Relaxed surfaces of BiTa6Nb (Pmm2)

Miller indices refer to the conventional cell with roughly a = 5.3 Å, b = 5.3 Å, c = 5.3 Å. A slab's termination, or an adsorbate's site, needn't be the most stable one. Unless it was free, the lattice is the bulk crystal's, which may come from another functional.

A (100) slab (3 Bi, 3 Nb and 18 Ta atoms), relaxed in r2SCAN with the first 8 atoms held:
24
Lattice="5.2967 0 0 0 5.3216 0 0 0 29.5493" pbc="T T F"
Ta 2.651 0 12.792
Ta 5.292 1.369 14.086
Ta 2.654 2.661 14.086
Ta 5.292 3.953 14.086
Ta 2.651 0 15.379
Bi 0.007 0 16.757
Nb 1.365 2.661 16.757
Ta 3.924 2.661 16.757
Ta 3.094 0 7.528
Ta 2.673 2.661 8.654
Ta 5.293 1.338 8.834
Ta 5.293 3.984 8.834
Ta 2.674 0 10.007
Nb 1.374 2.661 11.403
Ta 3.933 2.661 11.395
Bi 0.007 0 11.458
Ta 2.646 0 18.151
Ta 2.646 2.661 19.342
Ta 5.296 1.35 19.465
Ta 5.296 3.972 19.465
Ta 2.635 0 20.809
Ta 3.977 2.661 21.721
Nb 1.346 2.661 21.823
Bi 5.288 0 22.383

A (001) slab (3 Bi, 3 Nb and 18 Ta atoms), relaxed in r2SCAN with the first 8 atoms held:
24
Lattice="5.3216 0 0 0 5.3424 0 0 0 29.4326" pbc="T T F"
Nb 2.661 0 12.747
Ta 0 1.378 14.033
Ta 2.661 2.671 14.036
Ta 0 3.965 14.033
Ta 2.661 0 15.306
Bi 0 0 16.686
Ta 1.369 2.671 16.674
Ta 3.953 2.671 16.674
Nb 2.661 0 7.497
Ta 2.661 2.671 8.596
Ta 0 1.338 8.843
Ta 0 4.004 8.843
Ta 2.661 0 9.988
Ta 1.365 2.671 11.35
Ta 3.956 2.671 11.35
Bi 0 0 11.44
Nb 2.661 0 18.059
Ta 2.661 2.671 19.235
Ta 0 1.359 19.372
Ta 0 3.983 19.372
Ta 2.661 0 20.703
Ta 1.33 2.671 21.635
Ta 3.992 2.671 21.635
Bi 0 0 22.288

A (010) slab (3 Bi, 3 Nb and 18 Ta atoms), relaxed in r2SCAN with the first 8 atoms held:
24
Lattice="5.2967 0 0 0 5.3424 0 0 0 29.496" pbc="T T F"
Ta 5.292 2.671 12.772
Nb 1.365 0 14.064
Ta 3.924 0 14.064
Ta 2.654 2.671 14.064
Ta 5.292 2.671 15.356
Bi 0.007 0 16.724
Ta 2.651 1.378 16.724
Ta 2.651 3.965 16.724
Ta 5.203 2.671 7.532
Ta 2.616 2.671 8.612
Nb 1.317 0 8.823
Ta 3.965 0 8.853
Ta 5.288 2.671 10.022
Bi 0.02 0 11.449
Ta 2.66 1.376 11.387
Ta 2.66 3.966 11.387
Ta 5.283 2.671 18.111
Ta 2.64 2.671 19.299
Nb 1.335 0 19.421
Ta 3.938 0 19.416
Ta 5.274 2.671 20.794
Ta 2.638 1.344 21.708
Ta 2.638 3.999 21.708
Bi 5.288 0 22.346

A (211) slab (5 Bi, 5 Nb and 30 Ta atoms), relaxed in r2SCAN with the first 12 atoms held:
40
Lattice="7.5083 0 0 0.0353 9.2149 0 0 0 24.7255" pbc="T T F"
Ta 6.535 3.862 10.746
Ta 0.917 8.517 10.712
Ta 4.703 2.377 11.803
Nb 2.849 6.936 11.837
Ta 1.87 3.865 12.331
Ta 7.495 1.584 12.367
Bi 7.513 6.19 12.368
Ta 5.642 8.521 12.4
Ta 2.763 0.803 12.923
Ta 4.654 5.458 12.889
Nb 6.585 3.877 14.014
Ta 0.967 8.533 13.979
Nb 2.669 4.214 7.734
Ta 5.011 8.374 7.709
Bi 7.355 3.086 7.777
Ta 5.324 5.364 8.012
Ta 0.028 7.551 8.084
Ta 1.701 0.553 8.177
Ta 4.467 2.469 8.655
Ta 2.921 6.971 8.686
Nb 6.545 0.826 9.606
Ta 0.968 5.446 9.678
Ta 1.796 2.375 10.126
Ta 5.655 6.91 10.108
Bi 3.746 0.067 10.249
Ta 3.749 4.655 10.255
Bi 3.744 3.087 14.502
Ta 3.751 7.737 14.471
Ta 5.702 0.788 14.609
Ta 1.86 5.472 14.62
Ta 0.926 2.344 15.107
Ta 6.539 6.946 15.052
Ta 4.587 5.431 16.038
Nb 2.987 0.72 16.123
Ta 5.807 2.615 16.556
Ta 7.496 4.818 16.653
Ta 2.187 7.007 16.717
Ta 4.849 8.221 16.931
Bi 0.129 0.085 16.975
Ta 2.498 4.03 17.033
